Relaxed surfaces of AlMoO3 (P21/m)

Miller indices refer to the conventional cell with roughly a = 5.2 Å, b = 3.3 Å, c = 7.5 Å, beta = 105.2°. A slab's termination, or an adsorbate's site, needn't be the most stable one. Unless it was free, the lattice is the bulk crystal's, which may come from another functional.

A (001) slab with H added as an adsorbate (8 Al, 1 H, 8 Mo and 24 O atoms, net moment 1 μB), relaxed in r2SCAN+U with the first 12 atoms held:
41
Lattice="3.3052 5.1224 0 -3.3052 5.1224 0 0 0 27.1242" pbc="T T F"
O -0.832 1.72 6.171
O -0.832 6.843 6.171
Al -2.484 6.261 6.671
Al 0.821 6.261 6.671
O -2.483 4.543 6.882
O 0.821 4.543 6.881
Mo -0.831 3.422 7.566
Mo -0.831 8.545 7.567
O 0.82 2.16 8.161
O 0.82 7.282 8.16
O -0.83 4.389 9.542
O 2.474 4.389 9.543
Mo 0.822 3.092 10.066
Mo 0.822 8.216 10.065
O -0.832 1.951 10.703
O -0.83 7.073 10.703
Al -0.828 5.392 11.132
Al 2.472 5.392 11.132
O -2.483 4.668 11.542
O 0.822 4.663 11.541
O -0.826 5.556 13.095
O 2.469 5.556 13.095
Al -2.483 4.82 13.495
Al 0.822 4.83 13.511
O 0.822 3.149 13.939
O 0.822 8.263 13.936
Mo -0.825 2.005 14.588
Mo -0.836 7.127 14.588
O -2.484 5.822 15.061
O 0.822 5.83 15.11
O -0.856 2.932 16.502
O -0.798 8.055 16.503
Mo 0.825 1.536 17.055
Mo 0.825 6.741 17.092
Al -0.934 3.944 17.923
O -0.722 5.627 17.906
O 2.373 5.627 17.905
Al -0.72 9.067 17.924
O 0.826 8.438 18.581
O 0.826 3.289 18.651
H 0.826 3.058 19.589

A (001) slab with H added as an adsorbate (8 Al, 1 H, 8 Mo and 24 O atoms, net moment 1 μB), relaxed in r2SCAN+U with the first 12 atoms held:
41
Lattice="3.3052 5.1224 0 -3.3052 5.1224 0 0 0 27.1242" pbc="T T F"
O -0.832 1.72 6.171
O -0.832 6.843 6.171
Al -2.484 6.261 6.671
Al 0.821 6.261 6.671
O -2.483 4.543 6.882
O 0.821 4.543 6.881
Mo -0.831 3.422 7.566
Mo -0.831 8.545 7.567
O 0.82 2.16 8.161
O 0.82 7.282 8.16
O -0.83 4.389 9.542
O 2.474 4.389 9.543
Mo 0.821 3.097 10.064
Mo 0.822 8.22 10.066
O -0.831 1.956 10.701
O -0.831 7.079 10.701
Al -0.83 5.399 11.126
Al 2.474 5.397 11.125
O -2.481 4.677 11.544
O 0.82 4.671 11.537
O -0.823 5.577 13.093
O 2.468 5.571 13.084
Al -2.482 4.842 13.506
Al 0.823 4.851 13.496
O 0.828 3.171 13.921
O 0.813 8.282 13.93
Mo -0.816 2.025 14.544
Mo -0.844 7.143 14.58
O -2.494 5.853 15.052
O 0.828 5.854 15.103
O -0.806 3.034 16.434
O -0.733 8.1 16.498
Mo 0.925 6.859 17.017
Mo 0.883 1.718 17.102
O 2.513 5.71 17.784
Al -0.707 3.831 18.016
Al 2.556 3.995 17.968
O -0.681 5.654 18.048
O 0.913 8.493 18.511
O 0.939 3.453 18.579
H -0.645 5.969 18.96

A (001) slab with H added as an adsorbate (8 Al, 1 H, 8 Mo and 24 O atoms, net moment 1 μB), relaxed in r2SCAN+U with the first 12 atoms held:
41
Lattice="3.3052 5.1224 0 -3.3052 5.1224 0 0 0 27.1242" pbc="T T F"
O -0.832 1.72 6.171
O -0.832 6.843 6.171
Al -2.484 6.261 6.671
Al 0.821 6.261 6.671
O -2.483 4.543 6.882
O 0.821 4.543 6.881
Mo -0.831 3.422 7.566
Mo -0.831 8.545 7.567
O 0.82 2.16 8.161
O 0.82 7.282 8.16
O -0.83 4.389 9.542
O 2.474 4.389 9.543
Mo 0.823 3.093 10.065
Mo 0.82 8.218 10.064
O -0.833 1.956 10.699
O -0.829 7.074 10.703
Al -0.825 5.392 11.127
Al 2.469 5.4 11.129
O -2.489 4.676 11.539
O 0.828 4.662 11.541
O -0.822 5.559 13.082
O 2.465 5.586 13.102
Al -2.492 4.826 13.479
Al 0.828 4.85 13.513
O 0.816 8.263 13.912
O 0.816 3.174 13.961
Mo -0.832 2.041 14.628
Mo -0.839 7.129 14.561
O -2.49 5.822 15.025
O 0.818 5.85 15.118
O -1.117 3.15 16.456
O -0.803 7.953 16.527
Mo 0.837 1.492 17.002
Mo 0.869 6.775 17.1
O 2.448 5.554 17.773
Al 2.445 3.837 18.007
Al -0.821 3.756 18.09
O -0.557 5.521 18.338
O 0.825 3.186 18.535
O 0.795 8.368 18.615
H -0.393 5.802 19.246

A (001) slab with H added as an adsorbate (8 Al, 1 H, 8 Mo and 24 O atoms, net moment 1 μB), relaxed in r2SCAN+U with the first 12 atoms held:
41
Lattice="3.3052 5.1224 0 -3.3052 5.1224 0 0 0 27.1242" pbc="T T F"
O -0.832 1.72 6.171
O -0.832 6.843 6.171
Al -2.484 6.261 6.671
Al 0.821 6.261 6.671
O -2.483 4.543 6.882
O 0.821 4.543 6.881
Mo -0.831 3.422 7.566
Mo -0.831 8.545 7.567
O 0.82 2.16 8.161
O 0.82 7.282 8.16
O -0.83 4.389 9.542
O 2.474 4.389 9.543
Mo 0.821 3.09 10.062
Mo 0.822 8.217 10.063
O -0.834 1.951 10.695
O -0.828 7.073 10.695
Al -0.821 5.395 11.13
Al 2.465 5.395 11.131
O 0.822 4.647 11.541
O -2.483 4.671 11.551
O -0.806 5.593 13.085
O 2.45 5.593 13.085
Al -2.483 4.846 13.478
Al 0.822 4.854 13.516
O 0.822 3.186 13.993
O 0.822 8.308 14.004
Mo -0.818 2.017 14.616
Mo -0.843 7.14 14.616
O -2.484 5.856 14.988
O 0.822 5.844 15.128
O -0.772 2.779 16.663
O -0.886 7.902 16.663
Mo 0.823 6.644 17.139
Mo 0.823 1.361 17.216
O -0.747 5.472 17.853
O 2.393 5.473 17.854
Al -0.861 3.795 18.109
Al -0.797 8.918 18.109
O 0.824 8.345 18.65
O 0.824 3.546 19.005
H 0.824 2.669 19.431

A (001) slab (8 Al, 8 Mo and 24 O atoms), relaxed in r2SCAN+U with the first 12 atoms held:
40
Lattice="3.3052 5.1224 0 -3.3052 5.1224 0 0 0 27.1242" pbc="T T F"
O -0.832 1.72 6.171
O -0.832 6.843 6.171
Al -2.484 6.261 6.671
Al 0.821 6.261 6.671
O -2.483 4.543 6.882
O 0.821 4.543 6.881
Mo -0.831 3.422 7.566
Mo -0.831 8.545 7.567
O 0.82 2.16 8.161
O 0.82 7.282 8.16
O -0.83 4.389 9.542
O 2.474 4.389 9.543
Mo 0.821 3.095 10.066
Mo 0.822 8.217 10.065
O -0.831 1.955 10.705
O -0.831 7.077 10.705
Al -0.831 5.395 11.127
Al 2.474 5.395 11.127
O -2.483 4.671 11.54
O 0.822 4.672 11.541
O -0.831 5.568 13.092
O 2.475 5.568 13.092
Al -2.483 4.844 13.504
Al 0.822 4.845 13.504
O 0.822 3.163 13.932
O 0.822 8.286 13.931
Mo -0.831 2.021 14.568
Mo -0.831 7.144 14.568
O 0.822 5.85 15.089
O -2.484 5.85 15.09
O -0.829 2.943 16.484
O -0.829 8.065 16.484
Mo 0.823 1.681 17.073
Mo 0.823 6.803 17.074
O -0.829 5.682 17.761
O 2.476 5.682 17.761
Al -0.829 3.964 17.973
Al 2.476 3.964 17.973
O 0.824 3.382 18.472
O 0.824 8.503 18.474
